Relaxed point defects in InAlP2 (P-4m2)

Each is one defect in a periodic cell, named by the atoms that it adds and removes. Nearby atoms may have rearranged, and its site needn't be the most stable one. Unless it was free, the lattice is the bulk crystal's, which may come from another functional.

Be in place of one Al atom (Al11BeIn12P24, charge +1), loosely relaxed in r2SCAN:
48
Lattice="-4.0164 -8.0328 -5.6932 4.0164 -8.0328 5.6932 -8.0328 4.0164 5.6932" pbc="T T T"
P -3.722 -6.447 -3.63
Al -2.094 -9.953 -2.969
Al -5.976 -6.107 -2.724
P -2.465 -7.699 -2.095
P -2.047 -11.973 -1.559
P -2.003 -4.032 -1.626
P -6.123 -8.113 -1.492
P -6.026 -4.042 -1.533
In -4.055 -7.999 -0.058
In -11.997 -4.06 0.044
In -8.023 -3.959 0.041
In -3.975 -4.011 -0.041
P -3.996 -10.017 1.516
P -4.025 -6.018 1.53
P -0.075 -2.112 1.503
P -4.018 -2.032 1.542
P 0.009 -10.106 1.617
P -8.06 -6.001 1.556
P -0.029 -5.992 1.568
P -8.05 -1.963 1.59
Al -6.014 -10.058 2.821
Al -6.038 -6.036 2.807
Al -6.033 -1.975 2.807
Be -9.793 -1.744 2.823
Al -2.044 -10.075 2.881
Al -2.049 -6.054 2.861
Al 2.01 -5.997 2.87
Al -2.042 -2.047 2.855
P -5.993 -12.04 4.15
P -5.945 -8.05 4.118
P -1.981 -8.054 4.139
P -6.048 -4.019 4.101
P -6.027 0.003 4.127
P 2.042 -7.987 4.182
P -2.02 -4.049 4.152
In -7.981 -7.848 5.523
In -8.068 -0.037 5.604
In -3.954 -8.032 5.731
In 0.019 -8.043 5.714
In -4.019 -4.002 5.706
In -0.018 -4.034 5.727
In -4.089 0.004 5.736
In -7.8 -4.018 5.866
P -3.971 -6.001 7.248
P 0.086 -6.038 7.266
P -4.037 -2 7.266
Al -5.933 -6.005 8.598
Al -1.951 -6.012 8.552

Be in place of one Al atom (Al11BeIn12P24, atomic moments summing to 0.5 μB), loosely relaxed in r2SCAN:
48
Lattice="-4.0164 -8.0328 -5.6932 4.0164 -8.0328 5.6932 -8.0328 4.0164 5.6932" pbc="T T T"
Al -5.984 -6.015 -2.846
P -2.016 -7.918 -1.651
P -1.995 -12.039 -1.553
P -6.018 -8.033 -1.561
P -2.014 -4.126 -1.648
P -6.027 -4.006 -1.545
In 0.012 -16.016 0.016
In -4.009 -12.046 -0.001
In -8.024 -8.024 -0.012
In -3.974 -8.018 -0.045
In -8.027 -3.965 0.028
In -3.973 -4.02 -0.042
P -4 -10.022 1.531
P 0.005 -10.028 1.544
P -4.01 -6.023 1.535
P -0.005 -6.024 1.545
P -4.032 -2.02 1.538
P -0.01 -2.013 1.543
P -8.026 -6.018 1.561
P 0.114 -14.052 1.656
P -8.144 -2.009 1.659
Al -6.004 -10.036 2.837
Al -2.005 -10.04 2.85
Al -10.04 -5.98 2.845
Al -6.008 -6.027 2.84
Al -2.019 -6.032 2.85
Be -10.039 -2.006 2.832
Al -6.061 -2.013 2.825
Al -2.027 -2.007 2.841
P -6.013 -12.036 4.15
P -6.016 -8.037 4.15
P 2.021 -8.041 4.14
P -6.02 -4.021 4.139
P -2.002 -4.017 4.136
P -6.017 -0.002 4.139
P -2.013 -8.038 4.152
In -8.077 -4.008 5.625
In -8.076 -0.005 5.628
In -8.02 -8.073 5.709
In -4.018 -8.08 5.726
In 0.006 -8.035 5.694
In -4.013 -4.02 5.685
P 0.029 -6.022 7.244
P -4.007 -2.003 7.248
P -3.994 -6.024 7.256
Al -6.01 -6.066 8.543
Al -1.98 -6.021 8.546
Al -6.023 -2.009 8.527

Be in place of one Al atom (Al23BeIn24P48, charge -1), relaxed in r2SCAN:
96
Lattice="0 8.0328 11.3865 8.0328 -12.0491 0 8.0328 12.0491 0" pbc="T T T"
In 8.045 -11.995 0.04
In 8.045 -8.089 0.044
In 4.016 -4.008 0.003
In 8.032 -4.027 0.004
In 12.051 -4.026 0.005
In 4.007 0.055 0.041
In 4.008 3.963 0.044
In 8.029 4.011 0
In 12.056 4.011 -0.001
In 8.035 8.042 0.002
P 8.036 -6.034 1.55
P 4.014 -2.001 1.548
P 8.033 -2.009 1.547
P 12.05 -2.008 1.547
P 8.033 6.026 1.549
P 12.049 6.024 1.548
P 8.036 10.049 1.548
P 8.145 -10.044 1.636
P 3.904 2.007 1.637
P 8.019 2.008 1.558
P 12.064 2.007 1.557
P 4.013 6.017 1.55
Al 6.028 -6.029 2.847
Al 6.018 -2.003 2.846
Al 10.04 -2.017 2.847
Al 5.969 2.008 2.826
Al 10.041 2.009 2.846
Al 14.111 2.007 2.827
Al 6.018 6.019 2.847
Al 10.04 6.035 2.85
Al 6.029 10.044 2.846
Al 10.04 -6.081 2.869
Be 2.007 2.007 2.852
Al 10.04 10.098 2.866
P 6.027 -4.016 4.141
P 10.042 -4.035 4.137
P 6.019 0.002 4.141
P 10.043 -0.004 4.144
P 14.066 0.001 4.141
P 2.011 0.112 4.055
P 2.01 3.904 4.058
P 6.02 4.012 4.143
P 10.043 4.022 4.148
P 14.067 4.014 4.142
P 6.026 8.032 4.142
P 10.043 8.054 4.139
In 8.087 12.061 5.65
In 8.037 -4.023 5.696
In 3.965 0.013 5.651
In 8.025 -0.001 5.69
In 12.061 -0.001 5.69
In 0.054 4.002 5.655
In 3.967 4.003 5.653
In 8.023 4.019 5.693
In 12.063 4.019 5.693
In 4.014 8.026 5.696
In 8.036 8.042 5.695
In 12.049 8.042 5.696
P 8.04 -6.041 7.234
P 8.035 -2.01 7.242
P 4.018 2.006 7.238
P 8.035 2.008 7.244
P 12.046 2.008 7.245
P 4.01 6.008 7.234
P 8.031 6.03 7.248
P 12.052 6.03 7.247
P 4.015 10.039 7.242
P 8.036 10.057 7.234
P 12.047 10.057 7.234
P 8.033 14.052 7.238
Al 6.021 -2.004 8.538
Al 6.02 2 8.539
Al 10.039 1.999 8.549
Al 2.007 6.03 8.544
Al 6.012 6.027 8.541
Al 10.04 6.028 8.543
Al 14.068 6.027 8.541
Al 6.027 10.046 8.538
Al 10.041 10.044 8.534
Al 6.027 14.05 8.538
Al 10.04 14.054 8.531
Al 10.041 -2.01 8.55
P 6.041 -0.004 9.845
P 10.043 -0.004 9.846
P 2.01 4.013 9.833
P 6.026 4.013 9.833
P 10.042 4.016 9.834
P 14.058 4.014 9.833
P 2.011 8.033 9.844
P 6.011 8.038 9.838
P 10.041 8.038 9.837
P 14.073 8.038 9.839
P 6.012 12.046 9.845
P 10.042 12.048 9.838
In 8.025 8.039 11.385
In 12.058 8.039 11.384
